Relaxed structures: RbCuTiN2

In RbCuTiN2, a fraction x of the N atoms was replaced by P. Every composition used one cell of 10 atoms with 4 of these sites, and the atoms and the lattice relaxed.

RbCuTiPN (Pmm2), relaxed in PBEsol (Quantum ESPRESSO):
{"group": "Pmm2", "cell": {"a": 3.683, "b": 3.79, "c": 7.144}, "sites": [["Cu", "1a", 0, 0, 0.5104], ["N", "1b", 0, 0.5, 0.6499], ["P", "1c", 0.5, 0, 0.3322], ["Rb", "1a", 0, 0, 0.9645], ["Ti", "1d", 0.5, 0.5, 0.543]]}

RbCuTiP2 (P-4m2), relaxed in PBEsol (Quantum ESPRESSO):
{"group": "P-4m2", "cell": {"a": 4.005, "c": 7.636}, "sites": [["Cu", "1d", 0, 0, 0.5], ["P", "2g", 0, 0.5, 0.3342], ["Rb", "1a", 0, 0, 0], ["Ti", "1c", 0.5, 0.5, 0.5]]}
